Relaxed point defects in Sr2AsI (R-3m)

Each is one defect in a periodic cell, named by the atoms that it adds and removes. Nearby atoms may have rearranged, and its site needn't be the most stable one. Unless it was free, the lattice is the bulk crystal's, which may come from another functional.

One interstitial H atom (As12HI12Sr24, charge +1), loosely relaxed in r2SCAN+rVV10:
49
Lattice="-9.1767 2.6491 -7.7682 -2.2942 -9.2718 -7.7682 -11.4709 1.3245 7.7682" pbc="T T T"
I -11.427 -4.029 -11.75
Sr -11.429 -6.648 -9.396
Sr -6.857 -6.641 -9.412
Sr -13.718 -2.67 -9.396
Sr -9.139 -2.657 -9.413
As -9.13 -5.306 -7.85
As -18.289 -5.327 -7.833
As -13.71 -5.313 -7.839
As -11.404 -1.298 -7.846
Sr -9.156 -7.955 -6.288
Sr -15.988 -3.989 -6.281
Sr -11.418 -3.984 -6.296
Sr -6.838 -3.996 -6.299
Sr -13.728 -0.014 -6.282
Sr -4.659 -7.958 -6.237
Sr -20.48 -3.99 -6.227
Sr -9.13 -0.112 -6.185
I -6.853 -6.64 -3.95
I -4.569 -2.685 -3.965
I -13.717 -2.644 -3.965
I -16.002 1.298 -3.962
I -11.417 1.3 -3.961
I -6.845 1.295 -3.964
I -16.013 -6.647 -3.943
I -11.426 -6.64 -3.94
I -18.283 -2.659 -3.942
I -9.138 -2.701 -3.942
Sr -13.721 -5.235 -1.723
Sr -2.374 -1.358 -1.681
Sr -18.191 2.61 -1.675
Sr -9.122 -5.328 -1.622
Sr -11.434 -1.359 -1.612
Sr -6.867 -1.355 -1.626
Sr -16.013 -1.345 -1.613
Sr -13.698 2.612 -1.623
As -16.001 -4.031 -0.078
As -11.445 -4.043 -0.063
As -6.837 -3.996 -0.068
As -18.328 0.015 -0.07
As -13.722 -0.036 -0.059
As -9.144 -0.029 -0.069
As -4.566 -0.015 -0.079
As -20.607 3.899 -0.079
H -13.698 -6.575 0.487
Sr -13.716 -2.687 1.5
Sr -9.134 -2.67 1.49
Sr -15.999 1.296 1.499
Sr -11.423 1.305 1.489
I -11.424 -1.303 3.855

One interstitial H atom (As12HI12Sr24, atomic moments summing to 0.3 μB), relaxed in r2SCAN+rVV10:
49
Lattice="-9.1767 2.6491 -7.7682 -2.2942 -9.2718 -7.7682 -11.4709 1.3245 7.7682" pbc="T T T"
I -11.425 -4.006 -11.689
Sr -11.428 -6.646 -9.394
Sr -6.855 -6.644 -9.41
Sr -13.723 -2.676 -9.394
Sr -9.135 -2.646 -9.391
As -18.311 -5.324 -7.825
As -13.722 -5.326 -7.835
As -9.136 -5.312 -7.843
As -11.438 -1.342 -7.824
Sr -9.13 -7.959 -6.285
Sr -4.532 -7.941 -6.288
Sr -20.612 -3.966 -6.288
Sr -16.011 -3.995 -6.276
Sr -11.426 -3.998 -6.281
Sr -6.839 -3.999 -6.286
Sr -9.132 -0.067 -6.257
Sr -13.721 -0.016 -6.275
I -6.833 -6.659 -3.961
I -18.314 -2.667 -3.962
I -9.126 -2.684 -3.956
I -4.549 -2.69 -3.963
I -16.006 1.296 -3.961
I -11.414 1.305 -3.962
I -6.852 1.301 -3.969
I -16.009 -6.648 -3.942
I -11.431 -6.645 -3.948
I -13.721 -2.68 -3.949
Sr -2.297 -1.374 -1.652
Sr -18.264 2.605 -1.653
Sr -13.719 -5.298 -1.614
Sr -9.121 -5.335 -1.634
Sr -16.017 -1.346 -1.631
Sr -11.426 -1.345 -1.629
Sr -6.839 -1.349 -1.627
Sr -13.722 2.612 -1.617
As -16.043 -3.989 -0.096
As -11.393 -3.993 -0.101
As -6.833 -3.998 -0.07
As -18.3 -0.018 -0.063
As -13.72 -0.042 -0.06
As -9.129 -0.021 -0.069
As -4.539 -0.016 -0.071
As -20.598 3.858 -0.126
H -13.729 -6.397 0.591
Sr -13.716 -2.731 1.473
Sr -9.128 -2.672 1.484
Sr -16.003 1.297 1.499
Sr -11.426 1.294 1.493
I -11.433 -1.351 3.804
